Relaxed structures from a DFT study of one NH3 molecule in hydrogenated amorphous carbon (a-C:H) with 36% H (modelled as C96H54)

They can include metastable forms, forms that only their symmetry keeps from distorting, and reference structures, such as a clean host or a free molecule. Many lattices were held, and may come from another functional. Learned potentials proposed many of the starting structures, and made any amorphous part.

A cell of the film with one added NH3 (96 C, 57 H and 1 N atoms), relaxed in r2SCAN+rVV10:
154
Lattice="10.3738 -0.4074 0.0227 -0.4017 10.5563 0.1752 0.0237 0.1785 10.1646" pbc="T T T"
C 5.77 2.321 0.226
C 5.967 4.819 0.244
C 5.163 7.213 0.191
C 3.766 9.31 0.328
H 1.323 9.467 0.335
C 4.98 3.681 0.378
C 4.978 1.035 0.642
C 3.404 1.386 0.563
H 9.681 6.045 0.711
H 6.664 2.405 0.85
C 6.18 6.201 0.836
C 0.76 2.194 0.854
H 10.132 2.221 0.928
H 7.221 8.912 0.881
H 2.119 6.367 0.978
C 8.722 6.438 1.044
H 2.849 0.593 1.077
C 3.183 6.246 1.137
H 3.055 9.673 1.066
C 4.571 8.317 1.158
C 3.071 2.636 1.263
H 1.254 7.873 1.296
H 0.704 1.244 1.413
C 1.823 3.06 1.453
C 4.094 3.641 1.558
H 1.099 5.083 1.939
C 6.926 8.929 1.934
C 5.405 0.307 1.991
C 3.316 4.905 1.989
H 7.401 1.144 2.11
C 3.72 7.385 2.091
C 5.442 9.286 2.072
C 1.856 4.355 2.248
H -0.328 9.503 2.207
C 8.579 7.009 2.25
C 1.43 8.298 2.272
H 4.735 3.307 2.381
C 6.161 6.433 2.379
H 7.584 9.658 2.416
H 4.518 0.29 2.645
C 7.214 7.566 2.642
C 6.54 0.961 2.767
H 6.571 5.538 2.873
C 2.607 8.081 2.88
C 0.204 8.856 2.918
H 9.482 4.54 2.96
C 4.705 6.676 3.067
C 9.744 7.187 3.147
H 5.207 9.008 3.102
C 3.978 5.285 3.342
H 8.337 2.903 3.411
H 6.898 0.193 3.467
H 4.837 4.635 3.543
H 1.211 0.127 3.706
C 6.374 2.139 3.675
H 7.23 7.785 3.718
C 1.806 4.127 3.764
H 2.106 3.074 3.918
C -0.098 6.64 3.896
C 7.42 2.91 3.991
C 9.809 4.835 3.964
C 0.537 9.651 4.171
H -0.024 3.256 4.276
C 2.716 8.422 4.314
H 4.499 3.004 4.359
C 2.942 4.9 4.407
C 4.864 7.311 4.411
C 0.451 4.231 4.477
H 0.793 6.872 4.478
H 8.918 4.769 4.583
C 5.279 2.312 4.689
H -0.351 9.747 4.806
H 4.755 1.373 4.888
C 1.696 9.097 4.946
H 5.773 7.072 4.965
C 3.878 7.969 5.054
C 7.36 3.458 5.393
H 9.028 2.136 5.49
H 7.332 4.553 5.476
H 5.55 10.33 5.587
C 3.073 4.681 5.742
H 5.031 5.478 5.787
H 8.734 6.687 5.806
C 6.054 2.841 5.929
C 0.626 4.225 5.975
C 6.688 0.241 6.056
H 3.674 10.397 6.097
C 8.547 2.821 6.198
H 7.729 9.212 6.186
C 1.809 9.479 6.338
H 3.786 2.043 6.544
C 1.893 4.192 6.536
C 4.372 4.953 6.483
C 4.012 8.34 6.517
H 9.652 0.682 6.583
C 7.437 10.196 6.552
C 6.496 1.563 6.743
H 5.08 8.566 6.676
C 9.712 3.707 6.816
C 8.489 6.239 6.765
H -0.242 9.547 6.832
C 3.245 9.641 6.771
C 5.166 3.661 6.947
C 8.753 0.499 7.198
C 0.771 9.757 7.161
H 2.472 1.181 7.296
C 7.922 1.849 7.269
C 9.04 4.995 7.296
C 4.302 2.484 7.393
C 4.057 5.893 7.633
C 3.706 7.309 7.592
H 7.085 7.687 7.606
C 7.628 6.75 7.681
C 5.465 1.58 7.926
C 2.069 3.592 7.894
H 9.782 1.943 7.976
C 2.645 0.634 8.22
C 9.982 2.981 8.161
C 3.36 10.147 8.187
C 5.707 3.889 8.383
C 9.29 -0.101 8.523
C 4.999 0.292 8.507
C 3.346 2.981 8.492
H 8.955 9.367 8.546
C 1.018 10.325 8.547
C 0.981 3.19 8.588
C 8.579 4.82 8.556
C 7.726 2.36 8.709
H 0.095 6.182 8.787
H 1.682 6.462 8.81
C 6.223 2.543 8.908
C 4.021 5.473 8.924
C 7.591 5.887 8.918
C 3.389 7.698 8.859
C 0.352 0.632 9.09
C 8.801 3.444 9.072
C 6.425 4.978 9.129
C 4.341 4.034 9.171
H 8.534 -0.014 9.31
C 2.734 1.742 9.309
C 3.005 9.054 9.254
H 7.989 1.541 9.382
N 0.906 6.161 9.404
H 0.896 8.321 9.437
C 1.167 2.031 9.53
H 5.662 7.856 9.485
C 1.48 9.239 9.501
H 1.079 5.166 9.556
C 5.006 0.101 9.83
C 3.861 6.641 9.887
H 7.554 7.742 9.949
H 0.231 0.174 10.078
H 9.005 3.428 10.145
C 7.593 6.699 10.275

A cell of the film with one added NH3 (96 C, 57 H and 1 N atoms), relaxed in r2SCAN+rVV10:
154
Lattice="10.3738 -0.4074 0.0227 -0.4017 10.5563 0.1752 0.0237 0.1785 10.1646" pbc="T T T"
C 5.764 2.312 0.23
C 5.974 4.814 0.249
C 5.151 7.206 0.19
H 1.234 9.322 0.296
C 3.74 9.299 0.324
C 4.982 3.676 0.382
C 4.96 1.028 0.64
C 3.394 1.38 0.557
H 9.667 6.024 0.694
C 0.767 2.181 0.842
C 6.179 6.2 0.834
H 10.137 2.204 0.909
H 6.657 2.389 0.855
H 7.187 8.925 0.866
H 2.098 6.342 0.978
C 8.722 6.453 1.03
H 2.835 0.586 1.065
C 3.168 6.226 1.127
H 3.019 9.659 1.055
C 4.552 8.31 1.156
C 3.067 2.625 1.266
H 1.28 7.882 1.301
H 0.703 1.226 1.384
C 1.82 3.045 1.461
C 4.09 3.63 1.559
H 1.09 5.064 1.947
C 6.909 8.943 1.923
C 5.365 0.306 1.995
C 3.309 4.891 1.99
H 7.33 1.151 2.092
C 3.714 7.367 2.089
C 5.421 9.285 2.073
C 8.588 7.026 2.236
H -0.302 9.534 2.246
C 1.851 4.34 2.255
C 1.443 8.29 2.284
H 4.729 3.298 2.385
C 6.167 6.432 2.373
H 7.572 9.674 2.392
H 4.469 0.28 2.636
C 7.215 7.579 2.627
C 6.488 0.982 2.769
H 9.15 1.536 2.825
H 6.586 5.542 2.867
C 2.615 8.05 2.893
C 0.224 8.852 2.924
H 9.469 4.553 2.985
C 4.712 6.66 3.06
C 9.745 7.196 3.144
H 5.191 9.003 3.104
N 9.493 0.701 3.287
C 3.981 5.273 3.338
H 8.23 3.087 3.359
H 6.857 0.215 3.465
H 4.837 4.619 3.537
H 0.05 1.342 3.605
H 1.364 0.049 3.696
C 6.335 2.163 3.683
H 7.239 7.798 3.702
C 1.801 4.128 3.775
H 2.09 3.071 3.937
C -0.113 6.655 3.909
C 7.355 2.982 3.985
C 9.802 4.852 3.987
H 8.904 0.583 4.115
C 0.594 9.612 4.18
H -0.038 3.285 4.303
C 2.738 8.369 4.329
H 4.465 2.988 4.395
C 2.946 4.897 4.408
C 4.888 7.289 4.408
C 0.451 4.251 4.494
H 0.768 6.893 4.504
H 8.918 4.782 4.617
C 5.259 2.305 4.716
H -0.285 9.783 4.804
H 4.751 1.358 4.922
H 5.807 7.051 4.944
C 1.718 9.032 4.964
C 3.905 7.938 5.062
C 7.327 3.496 5.405
H 9.022 2.2 5.488
H 7.285 4.59 5.511
H 5.558 10.333 5.599
C 3.079 4.682 5.745
H 5.042 5.469 5.793
H 8.793 6.722 5.845
C 6.042 2.847 5.943
C 0.633 4.243 5.989
C 6.699 0.255 6.055
H 3.679 10.378 6.091
C 8.538 2.868 6.206
H 7.753 9.236 6.176
C 1.824 9.448 6.343
C 1.9 4.207 6.547
C 4.378 4.947 6.487
C 4.03 8.32 6.523
C 7.458 10.221 6.539
H 9.67 0.721 6.578
H 3.781 2.042 6.556
C 6.501 1.572 6.748
H 5.098 8.545 6.689
C 9.725 3.738 6.836
C 8.537 6.269 6.798
H -0.234 9.544 6.809
C 3.258 9.622 6.771
C 5.162 3.657 6.957
C 0.778 9.761 7.142
C 8.768 0.528 7.187
H 2.472 1.172 7.297
C 7.926 1.874 7.269
C 9.109 5.038 7.345
C 4.299 2.482 7.402
C 4.061 5.881 7.636
C 3.702 7.292 7.591
H 7.079 7.68 7.605
C 7.64 6.754 7.689
C 5.468 1.575 7.933
C 2.075 3.623 7.912
H 9.796 1.959 7.981
C 2.647 0.622 8.22
C 9.989 2.997 8.171
C 3.364 10.134 8.184
C 5.71 3.885 8.39
C 9.298 -0.088 8.509
C 5 0.282 8.51
C 3.347 2.983 8.499
H 8.953 9.381 8.524
C 1.015 10.316 8.533
C 0.987 3.221 8.604
C 8.636 4.855 8.599
C 7.732 2.375 8.713
C 6.225 2.539 8.915
C 4.024 5.463 8.924
C 7.6 5.89 8.928
C 3.378 7.678 8.853
C 0.359 0.635 9.078
C 8.813 3.457 9.084
C 6.437 4.972 9.135
C 4.346 4.029 9.177
C 2.998 9.036 9.242
H 8.541 0 9.295
C 2.732 1.741 9.304
H 0.916 8.242 9.262
H 8.005 1.554 9.379
C 1.46 9.177 9.446
C 1.174 2.039 9.521
H 5.645 7.847 9.481
C 4.99 0.092 9.833
C 3.849 6.627 9.882
H 7.538 7.753 9.947
H 0.24 0.181 10.068
H 9.018 3.413 10.157
C 7.586 6.709 10.269

A cell of the film with one added NH3 (96 C, 57 H and 1 N atoms), relaxed in r2SCAN+rVV10:
154
Lattice="10.3738 -0.4074 0.0227 -0.4017 10.5563 0.1752 0.0237 0.1785 10.1646" pbc="T T T"
C 5.781 2.342 0.222
C 5.979 4.841 0.22
C 5.141 7.23 0.175
C 3.755 9.331 0.321
H 1.283 9.4 0.33
C 4.993 3.705 0.366
C 4.988 1.054 0.633
C 3.412 1.415 0.55
H 9.644 5.985 0.619
C 0.772 2.225 0.847
H 6.673 2.425 0.847
C 6.174 6.226 0.801
H 7.221 8.92 0.831
H 10.144 2.25 0.918
H 2.087 6.386 0.976
C 8.71 6.433 0.958
H 2.854 0.626 1.066
C 3.159 6.267 1.12
C 4.558 8.336 1.148
H 3.041 9.697 1.056
C 3.078 2.672 1.238
H 1.243 7.992 1.319
H 0.709 1.27 1.402
C 1.832 3.093 1.44
C 4.1 3.674 1.544
H 1.099 5.104 1.932
C 6.94 8.933 1.886
C 5.429 0.311 1.975
C 3.314 4.933 1.979
C 5.458 9.292 2.046
H 7.421 1.151 2.112
C 3.703 7.409 2.085
C 1.861 4.382 2.243
C 8.583 6.973 2.177
C 6.163 6.451 2.345
C 1.407 8.331 2.327
H 4.737 3.34 2.373
H 9.999 9.104 2.383
H 7.599 9.665 2.361
H 4.545 0.271 2.624
C 7.235 7.568 2.59
C 6.559 0.96 2.765
H 6.563 5.55 2.836
H 9.482 4.408 2.922
C 2.583 8.067 2.913
C 4.707 6.702 3.048
C 0.152 8.79 3
H 1.844 1.026 3.113
C 9.736 7.087 3.075
H 5.24 9.014 3.08
C 3.982 5.317 3.331
H 3.303 1.624 3.424
H 8.373 2.853 3.433
H 6.914 0.183 3.458
H 4.838 4.663 3.532
C 6.397 2.135 3.682
H 7.281 7.787 3.665
C 1.821 4.165 3.758
C -0.112 6.538 3.817
N 2.524 1.143 3.863
H 2.144 3.134 3.93
C 9.799 4.742 3.917
C 7.451 2.891 4.002
H 2.844 0.203 4.101
H 0.055 3.187 4.296
H 4.531 3.029 4.373
C 2.948 4.944 4.401
H 0.765 6.776 4.418
C 4.885 7.348 4.388
C 2.683 8.346 4.36
C 0.344 9.335 4.403
C 0.468 4.196 4.471
H 8.908 4.702 4.537
H 0.255 10.427 4.454
C 5.308 2.331 4.697
H 4.783 1.401 4.92
H 5.811 7.13 4.921
H 9.892 8.557 5.047
C 1.637 8.938 5.041
C 3.892 7.972 5.06
C 7.386 3.469 5.394
H 9.061 2.163 5.51
H 7.356 4.565 5.454
H 5.567 10.347 5.601
C 3.088 4.712 5.735
H 5.052 5.504 5.783
H 8.763 6.678 5.772
C 6.078 2.861 5.931
C 0.644 4.241 5.97
C 6.708 0.261 6.064
H 3.624 10.398 6.081
C 8.571 2.848 6.211
H 7.749 9.232 6.205
C 1.798 9.405 6.396
H 3.787 2.062 6.534
C 1.909 4.228 6.533
C 4.39 4.975 6.474
C 4.029 8.347 6.521
H 9.674 0.7 6.599
C 7.456 10.217 6.565
C 6.516 1.584 6.746
C 8.521 6.251 6.741
H 5.095 8.579 6.682
C 9.74 3.735 6.823
C 3.238 9.633 6.775
C 5.18 3.679 6.938
H -0.25 9.495 6.904
C 8.771 0.523 7.211
C 0.764 9.74 7.201
H 2.461 1.187 7.289
C 7.941 1.875 7.277
C 9.108 5.038 7.309
C 4.309 2.503 7.38
H 7.049 7.665 7.523
C 4.066 5.907 7.628
C 7.622 6.749 7.625
C 3.704 7.317 7.587
C 5.475 1.597 7.921
C 2.081 3.645 7.902
H 9.806 1.974 7.989
C 2.644 0.647 8.217
C 10 3.014 8.169
C 3.36 10.159 8.181
C 5.715 3.904 8.373
C 9.298 -0.072 8.542
C 5 0.308 8.499
C 3.356 3.005 8.483
C 0.996 3.246 8.602
C 8.635 4.872 8.565
H 8.95 9.393 8.579
C 1.017 10.34 8.561
C 7.74 2.396 8.71
C 3.372 7.704 8.847
C 6.233 2.562 8.904
C 4.022 5.485 8.915
C 7.59 5.907 8.878
C 0.362 0.66 9.1
C 8.82 3.484 9.073
C 6.436 4.991 9.106
C 4.351 4.05 9.161
C 3.003 9.064 9.246
H 8.544 0.033 9.329
C 2.743 1.768 9.296
H 0.914 8.289 9.343
H 8.01 1.585 9.391
C 1.181 2.066 9.526
H 5.627 7.878 9.465
C 1.475 9.221 9.487
C 5.003 0.12 9.821
C 3.84 6.653 9.873
H 7.538 7.776 9.891
H 0.249 0.213 10.095
H 9.019 3.455 10.147
C 7.577 6.731 10.212

A cell of the film with one added NH3 (96 C, 57 H and 1 N atoms), relaxed in r2SCAN+rVV10:
154
Lattice="10.3738 -0.4074 0.0227 -0.4017 10.5563 0.1752 0.0237 0.1785 10.1646" pbc="T T T"
C 7.578 6.44 0.165
C 5.784 2.22 0.294
C 5.993 4.722 0.312
C 5.167 7.113 0.254
C 5.001 3.585 0.447
H 1.259 9.242 0.365
C 3.76 9.208 0.389
C 3.412 1.29 0.62
C 4.978 0.937 0.704
H 9.68 5.925 0.753
C 0.79 2.084 0.909
H 6.676 2.298 0.919
C 6.196 6.109 0.897
H 7.215 8.842 0.94
H 10.153 2.087 0.989
H 2.115 6.249 1.046
H 2.854 0.497 1.131
C 8.738 6.359 1.089
H 3.039 9.569 1.119
C 3.186 6.133 1.193
C 4.569 8.217 1.221
C 3.085 2.536 1.325
H 1.301 7.796 1.366
H 0.768 1.127 1.453
C 1.839 2.956 1.522
C 4.109 3.539 1.623
H 1.109 4.973 2.018
C 6.925 8.848 1.994
C 5.379 0.214 2.059
C 3.328 4.799 2.055
C 5.436 9.193 2.139
H 7.339 1.065 2.157
C 3.732 7.275 2.155
C 1.871 4.246 2.322
C 8.605 6.926 2.298
H -0.277 9.403 2.282
C 6.184 6.339 2.436
C 1.465 8.197 2.352
H 4.744 3.204 2.45
H 7.572 9.585 2.478
H 4.482 0.185 2.698
C 7.234 7.481 2.693
C 6.498 0.891 2.835
H 9.123 1.393 2.857
H 6.602 5.448 2.93
H 9.926 0.001 3.032
H 9.495 4.438 3.044
C 2.634 7.956 2.962
C 0.24 8.744 2.997
C 4.73 6.568 3.126
C 9.763 7.086 3.204
H 5.205 8.911 3.17
H 8.253 2.986 3.429
C 4.001 5.18 3.404
H 6.869 0.125 3.532
N 9.609 0.821 3.539
H 4.858 4.527 3.6
C 6.35 2.073 3.749
C 1.825 4.028 3.841
H 7.259 7.696 3.769
H 2.109 2.97 3.998
C 9.825 4.739 4.046
C -0.092 6.543 3.966
H 0.879 10.529 4.024
C 7.374 2.886 4.05
H 8.891 0.498 4.191
C 0.584 9.496 4.268
H 0.013 3.165 4.37
C 2.752 8.276 4.397
H 4.481 2.899 4.463
C 2.967 4.8 4.473
C 4.905 7.199 4.472
C 0.475 4.145 4.561
H 0.789 6.781 4.559
H 8.939 4.674 4.674
C 5.275 2.216 4.782
H -0.302 9.592 4.905
H 4.767 1.269 4.988
H 5.824 6.96 5.01
C 1.729 8.933 5.034
C 3.923 7.848 5.128
C 7.346 3.405 5.469
H 9.05 2.116 5.553
H 7.303 4.498 5.57
H 5.574 10.242 5.665
C 3.098 4.59 5.811
H 5.062 5.378 5.859
H 8.811 6.627 5.907
C 6.061 2.756 6.008
C 6.717 0.164 6.119
C 0.654 4.152 6.052
H 7.769 9.143 6.242
H 3.693 10.286 6.155
C 8.559 2.777 6.269
C 1.84 9.352 6.412
H 9.687 0.631 6.635
H 3.799 1.951 6.62
C 1.92 4.116 6.613
C 4.398 4.856 6.552
C 4.048 8.229 6.589
C 7.477 10.13 6.601
C 6.52 1.481 6.812
H 5.116 8.454 6.756
C 3.274 9.53 6.836
C 9.745 3.648 6.9
C 8.556 6.176 6.861
H -0.216 9.444 6.885
C 5.181 3.566 7.022
C 8.788 0.438 7.247
C 0.796 9.663 7.213
C 7.945 1.784 7.332
H 2.488 1.079 7.36
C 9.129 4.947 7.41
C 4.317 2.391 7.467
C 4.08 5.79 7.702
C 3.72 7.2 7.657
H 7.092 7.586 7.664
C 7.657 6.662 7.75
C 5.487 1.483 7.997
H 9.815 1.869 8.042
C 2.093 3.531 7.977
C 10.009 2.906 8.236
C 3.381 10.042 8.249
C 2.665 0.53 8.284
C 5.729 3.793 8.455
C 9.316 -0.179 8.569
C 5.018 0.19 8.574
C 3.366 2.891 8.564
H 8.971 9.289 8.584
C 1.034 10.224 8.6
C 1.005 3.131 8.671
C 8.655 4.765 8.663
C 7.751 2.284 8.776
C 3.394 7.586 8.918
C 6.244 2.447 8.979
C 4.042 5.371 8.989
C 7.616 5.799 8.99
C 0.376 0.543 9.141
C 8.833 3.366 9.149
C 4.365 3.937 9.242
C 6.455 4.88 9.198
H 0.932 8.155 9.341
C 3.016 8.944 9.307
H 8.557 -0.092 9.353
H 8.024 1.463 9.443
C 2.751 1.649 9.367
H 5.66 7.755 9.545
C 1.479 9.089 9.517
C 1.192 1.947 9.585
C 5.01 0 9.897
C 3.866 6.535 9.947
H 7.554 7.663 10.008
H 9.039 3.321 10.221
H -0.146 10.645 10.306

A cell of the film with one added NH3 (96 C, 57 H and 1 N atoms), relaxed in r2SCAN+rVV10:
154
Lattice="10.5787 -0.1327 0.0461 -0.1333 10.3757 0.0288 0.0463 0.0286 10.0844" pbc="T T T"
C 0.396 3.861 0.127
C 8.763 4.682 0.086
C 3.673 1.168 0.181
C 4.027 6.942 0.175
H 6.415 7.839 0.318
H 5.592 3.563 0.432
H 4.932 6.362 0.375
C 10.249 1.008 0.496
C 2.92 3.515 0.519
C 1.515 6.791 0.463
C 8.553 9.326 0.525
C 8.02 2.479 0.641
C 2.828 6.037 0.626
C 0.031 6.363 0.63
C 1.478 3.016 0.651
H 5.635 0.598 0.774
C 1.254 1.67 0.78
C 7.661 3.941 0.824
C 10.121 4.79 0.813
C 2.523 0.863 0.927
H 7.162 1.848 0.896
C 4.078 8.297 0.908
C 2.646 8.814 0.921
C 9.657 10.009 0.947
H 8.391 8.384 1.046
H 0.651 8.559 1.052
C 9.267 1.919 1.359
C 1.51 7.971 1.383
H 4.498 4.478 1.647
H 3.012 5.776 1.65
H 10.212 6.705 1.581
H 9.836 2.71 1.835
H 10.166 9.618 1.823
C 2.445 10.028 1.758
H 4.443 2.753 1.871
C 3.819 3.653 1.867
H 7.501 4.297 1.851
H 9.994 4.585 1.886
H 4.566 8.264 1.888
H 8.918 1.299 2.194
H 9.05 8.39 2.669
H 1.205 5.434 2.825
C 1.268 7.688 2.88
H 0.206 7.81 3.067
C 2.269 9.917 3.103
C 1.714 6.326 3.179
C 3.444 3.803 3.337
H 6.561 7.946 3.276
H 6.224 2.046 3.372
H 7.365 6.385 3.373
H 2.243 0.461 3.639
C 8.676 8.095 3.632
C 2.902 6.276 3.778
C 7.363 7.402 3.799
H 5.22 0.864 3.897
H 3.544 2.872 3.899
H 4.204 8.047 3.908
C 2.045 8.59 3.861
C 3.389 4.91 4.106
H 6.827 0.784 4.23
N 6.034 1.426 4.16
H 9.531 5.438 4.391
C 3.268 7.683 4.351
H 9.835 2.86 4.461
H 5.181 6.07 4.565
H 8.118 3.162 4.718
C 9.265 8.399 4.791
C 9.119 3.336 5.146
H 5.608 8.878 5.082
C 10.387 9.302 5.112
C 1.224 8.906 5.201
C 9.353 4.832 5.28
H 1.535 5.395 5.325
C 7.164 7.39 5.33
H 0.585 6.872 5.438
C 3.602 4.975 5.599
C 4.905 5.887 5.609
H 7.098 6.357 5.66
C 10.119 0.021 5.808
C 5.966 8.189 5.86
H 4.576 3.038 6.047
H 5.695 5.258 6
C 3.468 7.782 5.952
C 8.427 7.972 5.955
C 2.118 9.814 5.991
C 2.264 5.505 6.116
C 1.011 7.591 6.139
C 0.517 1.144 6.191
C 1.822 0.771 6.276
C 4.856 7.233 6.333
C 8.756 0.118 6.378
C 3.262 9.206 6.407
H 5.63 0.496 6.518
H 0.802 3.245 6.47
C 3.984 3.848 6.466
C 9.221 5.35 6.516
H 2.551 1.496 6.635
C 9.228 2.773 6.582
H 6.772 3.826 6.586
C 2.355 6.924 6.639
C 7.92 9.322 6.62
H 7.352 1.674 6.754
C 0.102 2.471 6.811
H 1.869 4.877 6.913
C 9.183 6.906 6.893
C 8.396 1.484 6.995
C 6.47 9.035 7.088
H 5.76 2.25 7.17
C -0.063 7.769 7.219
H 10.249 8.698 7.321
C 8.759 4.116 7.432
C 5.477 10.204 7.416
C 7.23 4.152 7.524
C 4.01 9.756 7.576
H 6.936 5.189 7.687
H 3.629 0.313 7.813
C 3.81 3.979 7.808
H 8.617 6.886 7.813
C 5.2 7.062 7.873
H 5.482 6.021 8.036
C 2.76 6.663 8.188
C 6.372 8.003 8.248
C 5.683 2.24 8.254
C 0.303 2.292 8.317
H 7.278 7.408 8.265
H 1.351 2.039 8.492
H 10.308 0.075 8.618
C 8.503 1.34 8.577
C 4.356 2.871 8.617
C 3.095 5.083 8.555
C 0.36 7.402 8.586
C 5.93 0.753 8.678
C 6.807 3.265 8.729
C 4.01 7.352 8.711
C 3.806 8.86 8.809
C 9.111 3.829 8.903
C 7.398 0.423 9.028
C 10.007 1.057 9.003
C 10.48 3.356 9.111
C 1.733 7.402 9.117
H 1.751 9.681 9.132
C 8.137 2.634 9.198
C 2.402 8.857 9.441
H 9.018 7.103 9.478
C 10.073 6.927 9.574
C 6.28 8.66 9.663
C 3.715 2.526 9.759
H 6.183 5.104 9.8
C 7.444 9.66 9.759
C 2.955 4.863 9.881
H 8.39 5.677 9.93
C 4.815 9.22 9.938
C 5.024 0.366 10.013
C 6.468 4.07 10.015

A cell of the film with one added NH3 (96 C, 57 H and 1 N atoms), relaxed in r2SCAN+rVV10:
154
Lattice="10.5787 -0.1327 0.0461 -0.1333 10.3757 0.0288 0.0463 0.0286 10.0844" pbc="T T T"
C 0.4 3.865 0.119
C 8.767 4.687 0.075
C 3.673 1.171 0.176
C 4.028 6.947 0.172
H 6.414 7.842 0.313
H 5.602 3.562 0.437
H 4.932 6.366 0.371
C 10.25 1.014 0.496
C 2.924 3.519 0.518
C 1.516 6.796 0.459
C 8.548 9.335 0.531
C 8.025 2.486 0.637
C 1.481 3.02 0.647
C 2.829 6.042 0.624
C 0.033 6.368 0.626
H 5.635 0.622 0.758
C 1.256 1.675 0.778
C 7.668 3.948 0.818
C 10.125 4.796 0.803
C 2.525 0.868 0.924
H 7.167 1.865 0.913
C 4.078 8.302 0.905
C 2.646 8.819 0.918
C 9.651 10.019 0.954
H 8.384 8.394 1.054
H 0.652 8.565 1.05
C 9.272 1.931 1.356
C 1.511 7.976 1.38
H 4.498 4.49 1.645
H 3.013 5.782 1.647
H 10.216 6.706 1.58
H 9.845 2.722 1.824
H 7.509 4.3 1.846
H 10.156 9.629 1.835
C 2.446 10.032 1.755
H 4.464 2.768 1.873
C 3.827 3.657 1.863
H 9.995 4.589 1.876
H 4.566 8.268 1.885
H 8.919 1.326 2.198
H 6.951 -0.007 2.512
H 9.052 8.351 2.664
H 1.202 5.436 2.821
C 1.269 7.69 2.876
H 0.208 7.814 3.063
C 2.271 9.919 3.1
C 1.713 6.327 3.175
H 5.544 0.243 3.318
N 6.519 0.546 3.255
C 3.449 3.803 3.333
H 6.562 7.893 3.272
H 7.385 6.342 3.401
H 2.25 0.463 3.637
C 8.676 8.071 3.632
C 2.9 6.275 3.775
C 7.368 7.367 3.807
H 3.552 2.868 3.889
H 4.205 8.045 3.905
C 2.046 8.591 3.857
H 6.983 0.251 4.117
C 3.386 4.908 4.103
C 3.268 7.683 4.348
H 9.531 5.436 4.385
H 9.842 2.86 4.458
H 5.179 6.069 4.564
H 8.127 3.151 4.694
C 9.262 8.393 4.787
C 9.12 3.334 5.139
H 5.61 8.868 5.072
C 10.384 9.301 5.106
C 1.223 8.906 5.196
C 9.352 4.83 5.274
H 1.532 5.397 5.323
C 7.165 7.38 5.337
H 0.584 6.873 5.435
C 3.599 4.975 5.596
C 4.902 5.887 5.607
H 7.098 6.353 5.683
C 10.117 0.02 5.802
C 3.467 7.782 5.949
C 5.965 8.185 5.855
H 5.691 5.258 5.999
C 8.427 7.971 5.955
C 2.116 9.813 5.987
H 4.561 3.034 6.052
C 2.261 5.507 6.113
C 1.01 7.592 6.136
C 0.515 1.143 6.186
C 1.819 0.77 6.272
C 4.855 7.233 6.331
C 8.755 0.118 6.373
C 3.26 9.206 6.403
H 5.625 0.497 6.505
H 0.802 3.243 6.464
C 3.975 3.851 6.465
C 9.223 5.349 6.51
H 2.546 1.495 6.635
C 9.228 2.774 6.576
H 6.771 3.841 6.586
C 2.354 6.926 6.636
C 7.918 9.322 6.615
H 7.353 1.678 6.76
C 0.101 2.469 6.807
H 1.865 4.879 6.911
C 9.185 6.905 6.891
C 8.398 1.485 6.991
C 6.468 9.037 7.08
H 5.761 2.26 7.169
C -0.062 7.771 7.216
H 10.248 8.7 7.316
C 8.761 4.116 7.426
C 5.475 10.206 7.408
C 7.233 4.157 7.524
C 4.008 9.758 7.571
H 6.944 5.196 7.691
H 3.628 0.315 7.807
C 3.808 3.982 7.807
H 8.62 6.882 7.812
C 5.2 7.064 7.871
H 5.484 6.024 8.036
C 2.759 6.667 8.186
C 6.371 8.008 8.244
C 5.684 2.246 8.253
C 0.304 2.291 8.313
H 7.278 7.416 8.259
H 1.352 2.037 8.487
H 10.309 0.074 8.618
C 8.505 1.342 8.574
C 4.358 2.876 8.615
C 3.095 5.087 8.554
C 0.36 7.408 8.584
C 5.93 0.757 8.669
C 6.81 3.268 8.728
C 4.01 7.356 8.708
C 3.807 8.864 8.805
C 9.115 3.83 8.896
C 7.398 0.427 9.023
C 10.008 1.058 9.001
C 10.484 3.357 9.104
C 1.733 7.406 9.114
H 1.752 9.685 9.128
C 8.141 2.636 9.196
C 2.403 8.862 9.437
H 9.018 7.117 9.48
C 10.073 6.938 9.575
C 6.279 8.665 9.659
C 3.716 2.531 9.757
H 6.182 5.105 9.798
C 7.442 9.665 9.757
C 2.957 4.867 9.88
H 8.395 5.681 9.914
C 4.816 9.226 9.934
C 5.024 0.373 10.004
C 6.472 4.073 10.015
